Relaxed structures: Ti3Ta3Si4

In Ti3Ta3Si4, every Ti atom was replaced by Zr or Hf. Each began in the structure of Ti3Ta3Si4, and the atoms and the lattice relaxed within its symmetry.

Ti3Ta3Si4 (Amm2), relaxed in PBEsol (GPAW):
{"group": "Amm2", "cell": {"a": 3.406, "b": 9.399, "c": 9.447}, "sites": [["Si", "2b", 0.5, 0, 0.5507], ["Si", "2b", 0.5, 0, 0.8012], ["Si", "4e", 0.5, 0.1281, 0.1703], ["Ta", "2a", 0, 0, 0.3458], ["Ta", "4e", 0.5, 0.2494, 0.4225], ["Ti", "2a", 0, 0, 0.0017], ["Ti", "4d", 0, 0.172, 0.6731]]}

Ti3Ta3Si4 (Amm2), relaxed in MS1 (VASP):
{"group": "Amm2", "cell": {"a": 3.456, "b": 9.386, "c": 9.418}, "sites": [["Si", "2b", 0.5, 0, 0.5501], ["Si", "2b", 0.5, 0, 0.8005], ["Si", "4e", 0.5, 0.1275, 0.1708], ["Ta", "2a", 0, 0, 0.3466], ["Ta", "4e", 0.5, 0.2494, 0.4227], ["Ti", "2a", 0, 0, 0.0012], ["Ti", "4d", 0, 0.1728, 0.673]]}

Zr3Ta3Si4 (Amm2), relaxed in PBEsol (GPAW):
{"group": "Amm2", "cell": {"a": 3.635, "b": 9.629, "c": 9.566}, "sites": [["Si", "2b", 0.5, 0, 0.543], ["Si", "2b", 0.5, 0, 0.7984], ["Si", "4e", 0.5, 0.1245, 0.176], ["Ta", "2a", 0, 0, 0.3473], ["Ta", "4e", 0.5, 0.2484, 0.4232], ["Zr", "2a", 0, 0, 0.0008], ["Zr", "4d", 0, 0.1749, 0.6716]]}

Zr3Ta3Si4 (Amm2), relaxed in MS1 (VASP):
{"group": "Amm2", "cell": {"a": 3.679, "b": 9.637, "c": 9.564}, "sites": [["Si", "2b", 0.5, 0, 0.5423], ["Si", "2b", 0.5, 0, 0.7978], ["Si", "4e", 0.5, 0.124, 0.1765], ["Ta", "2a", 0, 0, 0.3482], ["Ta", "4e", 0.5, 0.248, 0.4232], ["Zr", "2a", 0, 0, 0.0005], ["Zr", "4d", 0, 0.1756, 0.6714]]}

Hf3Ta3Si4 (Amm2), relaxed in PBEsol (GPAW):
{"group": "Amm2", "cell": {"a": 3.62, "b": 9.579, "c": 9.522}, "sites": [["Hf", "2a", 0, 0, 0.0007], ["Hf", "4d", 0, 0.1746, 0.6716], ["Si", "2b", 0.5, 0, 0.5434], ["Si", "2b", 0.5, 0, 0.7983], ["Si", "4e", 0.5, 0.1251, 0.1757], ["Ta", "2a", 0, 0, 0.3469], ["Ta", "4e", 0.5, 0.2493, 0.4236]]}

Hf3Ta3Si4 (Amm2), relaxed in MS1 (VASP):
{"group": "Amm2", "cell": {"a": 3.636, "b": 9.56, "c": 9.499}, "sites": [["Hf", "2a", 0, 0, 0.0001], ["Hf", "4d", 0, 0.1754, 0.6716], ["Si", "2b", 0.5, 0, 0.5438], ["Si", "2b", 0.5, 0, 0.7979], ["Si", "4e", 0.5, 0.1248, 0.1755], ["Ta", "2a", 0, 0, 0.3478], ["Ta", "4e", 0.5, 0.249, 0.4236]]}

Hf3Ta3Si4 (Amm2), held on the lattice of Ti3Ta3Si4, relaxed in r2SCAN (VASP):
{"group": "Amm2", "cell": {"a": 3.443, "b": 9.416, "c": 9.461}, "sites": [["Hf", "2a", 0, 0, 0.0001], ["Hf", "4d", 0, 0.1747, 0.6718], ["Si", "2b", 0.5, 0, 0.5455], ["Si", "2b", 0.5, 0, 0.7968], ["Si", "4e", 0.5, 0.1238, 0.1757], ["Ta", "2a", 0, 0, 0.347], ["Ta", "4e", 0.5, 0.2494, 0.4233]]}

Hf3Ta3Si4 (Amm2), held on the lattice of Ti3Ta3Si4, relaxed in PBEsol (GPAW):
{"group": "Amm2", "cell": {"a": 3.406, "b": 9.399, "c": 9.447}, "sites": [["Hf", "2a", 0, 0, 0], ["Hf", "4d", 0, 0.1747, 0.6718], ["Si", "2b", 0.5, 0, 0.5451], ["Si", "2b", 0.5, 0, 0.7972], ["Si", "4e", 0.5, 0.1241, 0.1759], ["Ta", "2a", 0, 0, 0.347], ["Ta", "4e", 0.5, 0.2494, 0.4233]]}

Hf3Ta3Si4 (Amm2), held on the lattice of Ti3Ta3Si4, relaxed in MS1 (VASP):
{"group": "Amm2", "cell": {"a": 3.456, "b": 9.386, "c": 9.418}, "sites": [["Hf", "2a", 0, 0, 0.9996], ["Hf", "4d", 0, 0.1752, 0.6717], ["Si", "2b", 0.5, 0, 0.5453], ["Si", "2b", 0.5, 0, 0.7969], ["Si", "4e", 0.5, 0.124, 0.1757], ["Ta", "2a", 0, 0, 0.3475], ["Ta", "4e", 0.5, 0.2494, 0.4234]]}
